Relaxed structures: Fm-3m TbN(100) on Pnma GeS(001)

3 cells of TbN(100) on 1 of GeS(001), with [011] along [010]; the film is strained by +3.6% and +0.9% in the plane and −0.8% along its normal. The learned potential PET-MAD placed the film on the substrate, for up to three pairs of terminations. DFT then relaxed up to 6 Å on each side of the interface, with the rest of the substrate held and the rest of the film rigid, and the same atoms of each slab alone.

The interface (20 Ge, 27 N, 20 S and 27 Tb atoms), relaxed in r2SCAN+rVV10:
94
Lattice="3.6021 0 0 0 10.5188 0 0 0 57.6" pbc="T T F"
Ge 2.708 0.469 6.885
S 0.908 1.477 8.155
S 2.705 8.924 8.169
Ge 0.899 3.919 8.644
Ge 0.903 9.251 9.764
S 2.7 3.632 10.222
S 0.902 6.888 10.347
Ge 2.708 1.262 10.951
Ge 2.705 6.58 11.939
S 0.909 1.608 12.538
S 2.702 8.924 12.647
Ge 0.9 3.96 13.195
Ge 0.9 9.219 14.242
S 2.702 3.664 14.791
S 0.9 6.854 14.851
Ge 2.702 1.299 15.4
Ge 2.702 6.559 16.447
S 0.9 1.595 16.995
S 2.702 8.924 17.056
Ge 0.9 3.96 17.605
Ge 0.9 9.219 18.651
S 2.702 3.664 19.2
S 0.9 6.854 19.261
Ge 2.702 1.299 19.809
Ge 2.702 6.559 20.856
S 0.9 1.595 21.404
S 2.702 8.924 21.465
Ge 0.9 3.96 22.014
Ge 0.9 9.219 23.061
S 2.701 3.653 23.614
S 0.902 6.859 23.767
Ge 2.701 1.265 24.093
Ge 2.703 6.661 25.377
S 0.9 1.594 25.687
S 2.702 9.104 25.76
Ge 0.901 10.085 27.04
Ge 2.721 3.728 27.806
S 0.919 7.161 28.607
S 0.92 2.655 28.945
Ge 2.721 5.861 29.413
Tb 0.928 0.826 31.343
N 2.72 6.089 31.286
Tb 0.922 7.968 31.329
Tb 0.924 4.09 31.382
N 2.72 9.582 31.456
N 2.722 2.541 31.585
Tb 2.724 6.061 33.744
N 0.922 7.776 33.726
N 0.924 0.775 33.773
Tb 2.726 2.527 33.825
N 0.922 4.315 33.751
Tb 2.725 9.584 33.782
Tb 0.923 0.792 36.213
N 2.724 2.545 36.213
Tb 0.923 4.298 36.213
N 2.724 6.052 36.213
Tb 0.923 7.805 36.213
N 2.724 9.558 36.213
N 0.923 0.792 38.65
Tb 2.724 2.545 38.65
N 0.923 4.298 38.65
Tb 2.724 6.052 38.65
N 0.923 7.805 38.65
Tb 2.724 9.558 38.65
Tb 0.923 0.792 41.087
N 2.724 2.545 41.087
Tb 0.923 4.298 41.087
N 2.724 6.052 41.087
Tb 0.923 7.805 41.087
N 2.724 9.558 41.087
N 0.923 0.792 43.524
Tb 2.724 2.545 43.524
N 0.923 4.298 43.524
Tb 2.724 6.052 43.524
N 0.923 7.805 43.524
Tb 2.724 9.558 43.524
Tb 0.923 0.792 45.962
N 2.724 2.545 45.962
Tb 0.923 4.298 45.962
N 2.724 6.052 45.962
Tb 0.923 7.805 45.962
N 2.724 9.558 45.962
N 0.916 0.79 48.397
Tb 2.73 2.547 48.382
N 0.916 4.296 48.397
Tb 2.73 6.053 48.382
N 0.916 7.803 48.397
Tb 2.73 9.56 48.382
Tb 0.924 0.79 50.721
N 2.718 2.541 50.696
Tb 0.924 4.297 50.721
N 2.718 6.047 50.696
Tb 0.924 7.803 50.721
N 2.718 9.553 50.696

The strained slab of Fm-3m TbN(100) alone (27 N and 27 Tb atoms), relaxed in r2SCAN+rVV10:
54
Lattice="3.6021 0 0 0 10.5188 0 0 0 33.6" pbc="T T F"
Tb 0.93 0.783 7.13
Tb 0.929 4.29 7.13
Tb 0.935 7.796 7.13
N 2.716 2.542 7.176
N 2.714 6.048 7.176
N 2.713 9.554 7.176
N 0.924 0.786 9.463
Tb 2.73 2.537 9.49
N 0.924 4.292 9.463
Tb 2.731 6.043 9.49
N 0.926 7.799 9.463
Tb 2.729 9.549 9.49
Tb 0.927 0.785 11.927
N 2.728 2.538 11.927
Tb 0.927 4.292 11.927
N 2.728 6.045 11.927
Tb 0.927 7.798 11.927
N 2.728 9.551 11.927
N 0.927 0.785 14.364
Tb 2.728 2.538 14.364
N 0.927 4.292 14.364
Tb 2.728 6.045 14.364
N 0.927 7.798 14.364
Tb 2.728 9.551 14.364
Tb 0.927 0.785 16.801
N 2.728 2.538 16.801
Tb 0.927 4.292 16.801
N 2.728 6.045 16.801
Tb 0.927 7.798 16.801
N 2.728 9.551 16.801
N 0.927 0.785 19.239
Tb 2.728 2.538 19.239
N 0.927 4.292 19.239
Tb 2.728 6.045 19.239
N 0.927 7.798 19.239
Tb 2.728 9.551 19.239
Tb 0.927 0.785 21.676
N 2.728 2.538 21.676
Tb 0.927 4.292 21.676
N 2.728 6.045 21.676
Tb 0.927 7.798 21.676
N 2.728 9.551 21.676
N 0.919 0.783 24.111
Tb 2.733 2.54 24.096
N 0.919 4.289 24.111
Tb 2.733 6.046 24.096
N 0.919 7.795 24.111
Tb 2.733 9.553 24.096
Tb 0.927 0.783 26.436
N 2.721 2.534 26.41
Tb 0.927 4.29 26.436
N 2.721 6.04 26.41
Tb 0.927 7.796 26.436
N 2.721 9.546 26.41
